Relaxed crystal structures

TlTiS2 (P-3m1), relaxed in r2SCAN:
{"group": "P-3m1", "cell": {"a": 3.462, "c": 8.185}, "sites": [["Tl", "1a", 0, 0, 0], ["Ti", "1b", 0, 0, 0.5], ["S", "2d", "1/3", "2/3", 0.3269]]}

ZrTiNb2 (Fm-3m), relaxed in r2SCAN:
{"group": "Fm-3m", "cell": {"a": 6.708}, "sites": [["Zr", "4a", 0, 0, 0], ["Ti", "4b", 0.5, 0.5, 0.5], ["Nb", "8c", 0.25, 0.25, 0.25]]}

ZrTiNb2 (F-43m), relaxed in r2SCAN:
{"group": "F-43m", "cell": {"a": 6.741}, "sites": [["Ti", "4a", 0, 0, 0], ["Nb", "4b", 0.5, 0.5, 0.5], ["Zr", "4c", 0.25, 0.25, 0.25], ["Nb", "4d", 0.75, 0.75, 0.75]]}

TiNb2Re (Fm-3m), relaxed in r2SCAN:
{"group": "Fm-3m", "cell": {"a": 6.428}, "sites": [["Ti", "4a", 0, 0, 0], ["Re", "4b", 0.5, 0.5, 0.5], ["Nb", "8c", 0.25, 0.25, 0.25]]}

ScTiTc2 (Fm-3m), relaxed in PBEsol:
{"group": "Fm-3m", "cell": {"a": 6.256}, "sites": [["Ti", "4a", 0, 0, 0], ["Sc", "4b", 0.5, 0.5, 0.5], ["Tc", "8c", 0.25, 0.25, 0.25]]}

TiNbRu2 (R-3m), relaxed in PBEsol:
{"group": "R-3m", "cell": {"a": 4.374, "c": 21.466}, "sites": [["Ti", "6c", 0, 0, 0.1259], ["Nb", "6c", 0, 0, 0.3755], ["Ru", "3a", 0, 0, 0], ["Ru", "3b", 0, 0, 0.5], ["Ru", "6c", 0, 0, 0.2475]]}

TiNbRu2 (P4/mmm), relaxed in r2SCAN:
{"group": "P4/mmm", "cell": {"a": 4.405, "c": 3.115}, "sites": [["Ti", "1a", 0, 0, 0], ["Nb", "1c", 0.5, 0.5, 0], ["Ru", "2e", 0, 0.5, 0.5]]}

TiNbRu2 (Pm-3m), relaxed in PBEsol:
{"group": "Pm-3m", "cell": {"a": 6.183}, "sites": [["Ti", "1a", 0, 0, 0], ["Ti", "3d", 0.5, 0, 0], ["Nb", "3c", 0, 0.5, 0.5], ["Nb", "1b", 0.5, 0.5, 0.5], ["Ru", "8g", 0.2443, 0.2443, 0.2443]]}

TiTaRu2 (R-3m), relaxed in r2SCAN:
{"group": "R-3m", "cell": {"a": 4.401, "c": 21.566}, "sites": [["Ti", "6c", 0, 0, 0.1265], ["Ta", "6c", 0, 0, 0.3765], ["Ru", "3a", 0, 0, 0], ["Ru", "3b", 0, 0, 0.5], ["Ru", "6c", 0, 0, 0.2495]]}
